Relaxed surfaces of Y3Hf5N9 (Cm)

Miller indices refer to the conventional cell with roughly a = 17.1 Å, b = 3.3 Å, c = 10.1 Å, beta = 126.0°. A slab's termination, or an adsorbate's site, needn't be the most stable one. Unless it was free, the lattice is the bulk crystal's, which may come from another functional.

A (100) slab (10 Hf, 18 N and 6 Y atoms), relaxed in r2SCAN with the first 11 atoms held:
34
Lattice="3.2721 0 0 0 10.0716 0 0 0 26.9905" pbc="T T F"
N 0 9.835 12.059
N 0 3.228 12.283
Hf 1.636 4.79 12.283
N 0 6.358 12.348
Y 1.636 1.4 12.379
Y 1.636 8.193 12.41
N 1.636 1.851 14.58
Hf 0 3.135 14.591
N 1.636 4.783 14.582
Hf 0 6.403 14.624
N 1.636 7.741 14.733
N 0 7.124 7.639
Hf 1.636 8.314 7.671
N 0 10.027 7.742
Hf 1.636 1.565 7.804
N 0 2.819 7.924
Y 0 6.402 9.723
N 1.636 8.336 9.827
N 1.636 1.454 9.92
Hf 0 3.196 9.919
Hf 0 9.854 9.973
N 1.636 4.663 10.122
Y 1.636 1.195 16.674
N 0 3.084 16.849
Hf 1.636 7.964 16.814
Hf 1.636 4.701 16.897
N 0 6.352 16.915
N 0 9.517 17.042
Y 0 2.906 19.146
N 1.636 4.625 19.13
Hf 0 9.645 19.073
N 1.636 1.096 19.164
Y 0 6.333 19.229
N 1.636 8.116 19.188

A (31-3) slab (25 Hf, 45 N and 15 Y atoms), relaxed in r2SCAN with the first 17 atoms held:
85
Lattice="9.7974 0 0 -0.1427 9.9493 0 0 0 25.2449" pbc="T T F"
N 3.005 6.69 12.336
Y 8.039 4.715 12.629
N -0.041 6.564 12.575
Hf 1.538 8.138 12.611
N -0.098 9.786 12.632
N 3.124 9.817 12.581
Hf 8.185 1.436 12.673
Hf 1.667 1.466 12.662
Hf 4.988 1.518 12.664
N 0.02 3.021 12.738
Y 1.785 4.848 12.733
N 6.649 6.603 12.659
Y 4.787 8.014 12.683
Hf 8.102 8.094 12.664
N 6.479 9.78 12.668
N 3.275 2.935 12.789
N 6.621 2.842 12.909
N 6.191 3.599 7.525
Y 1.575 1.577 7.948
Y 8.056 4.754 7.876
Hf 4.756 4.956 7.932
Y 5.228 1.693 8.038
N 0.177 3.433 7.983
N 3.194 3.418 7.993
N 3.147 6.652 7.952
N 6.404 6.717 7.979
Hf 1.581 4.881 8.137
N -0.003 6.607 8.087
N 3.188 9.75 8.092
Hf 1.532 8.167 8.155
Hf 4.816 8.238 8.165
Hf 8.047 8.267 8.212
N -0.027 9.592 8.156
N 6.39 9.649 8.219
N 4.641 5.084 9.951
N 1.595 4.964 10.233
N 8.256 4.978 10.239
N 1.546 8.185 10.247
N 4.749 8.196 10.245
N 1.675 1.446 10.316
Y 9.657 3.104 10.292
Hf -0.093 6.481 10.34
Hf 3.177 6.538 10.307
N 8.114 8.165 10.302
Hf -0.098 9.83 10.346
Hf 3.148 9.87 10.339
N 4.939 1.381 10.405
Y 3.433 3.227 10.403
Y 6.428 6.35 10.357
Hf 6.489 9.902 10.401
N 8.256 1.263 10.553
N 1.371 8.281 14.676
N 4.976 1.43 15.027
N 8.21 1.418 15.018
N 1.648 1.465 15.005
Hf 0.048 3.019 14.959
Hf 6.553 3.031 14.966
Hf 3.336 3.098 14.989
Y 6.352 6.318 14.963
Y 0.103 6.465 14.998
N 8.109 8.138 14.994
Y 3.132 9.615 15.016
Hf -0.076 9.741 14.968
Hf 6.477 9.663 14.971
N 1.672 4.564 15.128
N 8.154 4.628 15.07
N 4.972 8.166 15.078
N 4.984 4.445 15.275
Hf 5.006 1.34 17.146
Hf 8.201 1.422 17.122
N 9.529 9.887 17.128
N 3.382 2.997 17.221
Hf 8.205 4.656 17.164
Hf 1.711 4.808 17.202
N 6.491 9.814 17.226
N 6.607 2.977 17.325
N -0.029 3.064 17.251
Hf 4.918 4.592 17.306
N -0.061 6.06 17.282
N 6.55 6.15 17.332
Y 8.225 8.014 17.346
N 3.41 9.871 17.34
Y 1.704 1.319 17.402
Y 4.599 7.887 17.365
N 3.389 5.929 17.643

A (20-1) slab (20 Hf, 36 N and 12 Y atoms), relaxed in r2SCAN with the first 30 atoms held:
68
Lattice="6.5441 0 0 1.636 8.4794 0 0 0 31.8145" pbc="T T F"
Hf 3.272 7.32 13.092
Hf 6.544 7.32 13.092
Hf 3.272 1.629 13.157
Hf 6.544 1.629 13.157
Y 1.636 4.513 13.234
Y 4.908 4.513 13.234
N 1.636 6.572 14.135
N 4.908 6.572 14.135
N 1.636 0.665 14.374
N 4.908 0.665 14.374
N 3.272 3.308 14.388
N 6.544 3.308 14.388
Y 1.636 2.649 15.933
Y 4.908 2.649 15.933
Y 1.636 7.981 15.882
Y 4.908 7.981 15.882
N 3.272 1.541 17.396
N 6.544 1.541 17.396
N 3.272 7.207 17.496
N 6.544 7.207 17.496
N 1.636 4.287 17.641
N 4.908 4.287 17.641
Hf 1.636 0.585 18.64
Hf 4.908 0.585 18.64
Hf 1.636 6.174 18.598
Hf 4.908 6.174 18.598
Hf 3.272 3.427 18.671
Hf 6.544 3.427 18.671
N 1.636 8.164 19.917
N 4.908 8.164 19.917
Y 6.608 5.289 7.9
Y 1.791 8.283 7.899
N 6.656 7.252 9.152
N 6.548 1.558 9.337
N 5.025 4.544 9.321
N 3.193 7.399 9.337
N 1.539 4.512 9.353
N 3.28 1.703 9.457
Hf 3.297 3.597 10.217
Hf 4.859 0.739 10.347
Hf 4.887 6.428 10.344
Hf 1.708 0.784 10.405
Hf 6.529 3.445 10.449
Hf 1.66 6.36 10.473
N 3.28 5.486 11.676
N 6.532 5.506 11.732
N 4.903 8.281 11.728
N 1.603 2.549 11.781
N 4.925 2.546 11.767
N 1.619 8.271 11.768
N 4.924 2.446 19.921
N 6.551 5.242 19.944
N 1.634 2.444 19.969
N 3.265 5.247 20.006
Hf 3.194 1.466 21.324
Hf 4.892 4.36 21.314
Hf 6.589 1.526 21.412
Hf 1.667 4.27 21.434
Y 6.566 7.219 21.418
Y 3.26 7.104 21.727
N 1.631 0.726 22.349
N 4.895 0.809 22.45
N 3.344 3.329 22.366
N 6.422 3.408 22.583
N 1.51 5.945 22.606
N 5.044 5.993 22.572
Y 4.681 2.413 23.858
Y 6.523 5.243 23.958
